Relaxed point defects in Zn24Be3S26 (Cm)

Each is one defect in a periodic cell, named by the atoms that it adds and removes. Nearby atoms may have rearranged, and its site needn't be the most stable one. Unless it was free, the lattice is the bulk crystal's, which may come from another functional.

One Zn vacancy (Be6S52Zn47), relaxed in r2SCAN:
105
Lattice="3.3123 5.6835 9.2629 -6.6246 0 -18.5258 -12.9117 0 18.4055" pbc="T T T"
Be -6.477 0 -16.298
S -8.542 0 -15.651
S -5.575 1.789 -15.496
Zn -8.833 0 -13.275
Zn -5.558 1.876 -13.173
S -10.919 0 -12.364
S -4.447 0 -12.375
S -4.447 3.762 -12.248
Be -4.649 3.372 -10.236
Zn -4.46 0 -10.062
Zn -7.804 1.878 -10.078
S -9.945 1.798 -9.361
S -6.462 3.762 -9.392
S -6.629 0 -9.322
S -3.413 1.978 -9.342
Zn -9.771 1.886 -7.122
Zn -6.584 0 -7.016
Zn -3.318 1.951 -6.979
Zn -6.482 3.82 -7.038
Be -13.054 0 -6.404
S -15.1 0 -6.251
S -12.042 1.78 -6.271
S -8.701 3.779 -6.258
S -8.752 0 -6.237
S -2.223 0 -6.194
S -5.488 1.889 -6.231
S -2.263 3.894 -6.233
Zn -8.701 0 -3.939
Zn -11.983 1.897 -3.932
Zn -5.477 1.915 -3.914
Zn -2.246 3.808 -3.91
Zn -8.619 3.854 -3.919
Zn -15.362 0 -3.836
Zn -2.213 0 -3.83
S -10.898 0 -3.16
S -4.401 0 -3.158
S -7.652 1.889 -3.155
S -4.405 3.804 -3.149
S -17.479 0 -2.973
S -1.135 1.921 -2.985
S -10.879 3.767 -3.039
Be -11.135 3.288 -1.062
Be -1.337 2.312 -0.973
Zn -4.301 0 -0.857
Zn -10.877 0 -0.846
Zn -14.218 1.876 -0.83
Zn -7.535 1.967 -0.842
Zn -4.492 3.806 -0.815
Zn -18.22 0 -0.097
S -13.061 0 -0.081
S -6.514 0 -0.086
S -3.15 1.921 -0.129
S -9.852 1.985 -0.137
S -0.101 3.705 -0.08
S -12.898 3.775 -0.137
S -6.632 3.886 -0.099
Zn -6.459 3.798 2.141
Zn -13.044 0 2.229
Zn -6.447 0 2.228
Zn -16.266 1.922 2.202
Zn -9.775 1.933 2.222
Zn -3.17 1.863 2.225
Zn -12.945 3.784 2.226
Zn -0.005 3.733 2.284
S -15.205 0 2.987
S -8.664 0 3.008
S -11.931 1.877 3.014
S -5.389 1.904 3.005
S -15.141 3.805 3.008
S -2.175 3.795 3.032
S -8.729 3.904 2.992
Zn -15.176 0 5.292
Zn -5.307 1.83 5.344
Zn -11.932 1.905 5.332
Zn -8.67 3.787 5.331
Zn -2.165 3.768 5.349
Zn -8.649 0 5.371
Zn -15.139 3.844 5.357
S -10.837 0 6.076
S -14.102 1.891 6.076
S -1.093 1.879 6.114
S -10.854 3.795 6.108
S -4.34 3.794 6.108
S -7.566 1.916 6.224
Be -7.823 2.395 8.201
Zn -10.761 0 8.373
Zn -14.059 1.937 8.39
Zn -4.223 3.717 8.421
Zn -10.905 3.807 8.433
S -12.965 0 9.149
S -9.586 1.909 9.126
S -6.539 3.699 9.126
S -13.062 3.838 9.178
Zn -12.936 0 11.472
Zn -9.633 1.899 11.489
Zn -12.954 3.761 11.465
Zn -6.463 3.75 11.485
S -11.829 1.879 12.271
S -8.618 3.806 12.277
Zn -11.826 1.84 14.62
Zn -8.619 3.778 14.595
S -10.79 3.792 15.339
S -7.541 1.888 15.371
Zn -10.747 3.746 17.653
S -9.749 1.846 18.441
